Relaxed structures: Mn3AuN

One point defect at a time was put into Mn3AuN: N vacancy; B interstitial. The perfect cell has 35 atoms. Its lattice was held, and the atoms relaxed.

Mn3AuN (Pm-3m), spin-polarized, not the ground state, relaxed in r2SCAN:
{"group": "Pm-3m", "cell": {"a": 4.019}, "sites": [["Au", "1a", 0, 0, 0], ["Mn", "3c", 0, 0.5, 0.5], ["N", "1b", 0.5, 0.5, 0.5]]}

Mn3AuN (Pm-3m), spin-polarized, not the ground state, relaxed in PBEsol:
{"group": "Pm-3m", "cell": {"a": 3.92}, "sites": [["Au", "1a", 0, 0, 0], ["Mn", "3c", 0, 0.5, 0.5], ["N", "1b", 0.5, 0.5, 0.5]]}

A neutral N vacancy in Mn3AuN (Pm-3m), 35-atom cell, spin-polarized, not the ground state, relaxed in r2SCAN:
{"group": "R-3", "cell": {"a": 15.039, "c": 6.962}, "sites": [["Au", "3a", 0, 0, 0], ["Au", "18f", 0.0475, 0.2371, 0.6657], ["Mn", "9e", 0, 0.5, 0], ["Mn", "18f", 0.0236, 0.118, 0.3344], ["Mn", "18f", 0.0244, 0.6195, 0.3348], ["Mn", "18f", 0.0712, 0.857, 0.0002], ["N", "18f", 0.0482, 0.2398, 0.1637]]}

A neutral N vacancy in Mn3AuN (Pm-3m), 35-atom cell, spin-polarized, not the ground state, relaxed in PBEsol:
{"group": "R-3", "cell": {"a": 14.668, "c": 6.79}, "sites": [["Au", "3a", 0, 0, 0], ["Au", "18f", 0.0475, 0.2374, 0.6657], ["Mn", "9e", 0, 0.5, 0], ["Mn", "18f", 0.0234, 0.117, 0.3353], ["Mn", "18f", 0.0237, 0.6188, 0.334], ["Mn", "18f", 0.0709, 0.8571, 0.0007], ["N", "18f", 0.0479, 0.2371, 0.1679]]}

A neutral B interstitial in Mn3AuN (Pm-3m), 35-atom cell, spin-polarized, not the ground state, relaxed in r2SCAN:
36
Lattice="4.0195 -4.0195 -4.0195 -4.0195 0 -8.0389 8.0389 4.0195 0" pbc="T T T"
Mn 0.002 -1.995 -10.052
Mn 6.014 -0.003 -10.053
N 2.023 -1.998 -10.049
Mn 4.019 -2.01 -10.049
B 8.039 0 -10.049
Mn 2.023 -1.991 -8.036
Au 0 -0.001 -8.038
Au 4.019 0.001 -8.04
Mn 1.996 1.991 -8.042
Mn 6.029 2.01 -8.039
Au 8.037 0 -7.874
Mn 0.001 -1.989 -6.021
N 2.009 -2.002 -6.03
Mn 4.019 -1.995 -6.035
N 6.029 -2.01 -6.029
Mn -1.994 0.003 -6.024
Mn 2.013 0.002 -6.027
Mn 6.015 -0.001 -6.02
Mn 10.049 0 -6.029
N 1.997 1.998 -6.029
Mn 4.017 1.995 -6.026
N 6.038 2.002 -6.023
Mn 1.997 -1.994 -4.025
Mn 6.046 -1.997 -4.023
Au -0.002 0.002 -4.018
Au 4.019 0 -4.019
Au 8.041 -0.002 -4.021
Mn 1.993 1.997 -4.016
Mn 6.042 1.994 -4.014
N 2.001 -2.002 -2.016
Mn 2.024 0.001 -2.019
Mn 6.026 -0.002 -2.012
Mn 4.02 1.995 -2.004
N 6.03 2.002 -2.009
Mn 8.038 1.989 -2.018
Au 0.002 0 -0.165

A neutral B interstitial in Mn3AuN (Pm-3m), 35-atom cell, spin-polarized, not the ground state, relaxed in PBEsol:
36
Lattice="3.9202 -3.9202 -3.9202 -3.9202 0 -7.8404 7.8404 3.9202 0" pbc="T T T"
Mn -0.001 -1.974 -9.798
Mn 3.92 -1.96 -9.801
N 1.968 -1.947 -9.8
Mn 5.893 -0.003 -9.805
B 7.84 0 -9.801
Au 3.92 0.004 -7.852
Mn 1.944 -1.965 -7.843
Mn 5.895 -1.948 -7.845
Au 0 -0.004 -7.829
Mn 1.976 1.965 -7.838
Mn 5.88 1.96 -7.84
Au 7.825 0.007 -7.648
N 1.966 -1.957 -5.883
N 5.88 -1.96 -5.88
Mn 3.924 -1.948 -5.922
Mn -1.972 0.003 -5.876
Mn 1.984 0.001 -5.883
Mn 9.801 0 -5.88
N 1.953 1.947 -5.881
Mn 3.921 1.974 -5.882
N 5.891 1.952 -5.873
Mn 0.002 -1.922 -5.841
Mn 5.846 0.001 -5.847
Mn 1.984 -1.971 -3.925
Mn 5.865 -1.972 -3.916
Au 0.004 0.006 -3.921
Au 3.92 0 -3.92
Au 7.836 -0.006 -3.919
Mn 5.856 1.971 -3.916
N 1.949 -1.952 -1.968
Mn 1.995 -0.001 -1.994
Mn 5.856 -0.001 -1.957
Mn 7.838 1.922 -1.999
N 5.875 1.957 -1.958
Mn 3.916 1.948 -1.919
Au 0.016 -0.007 -0.193
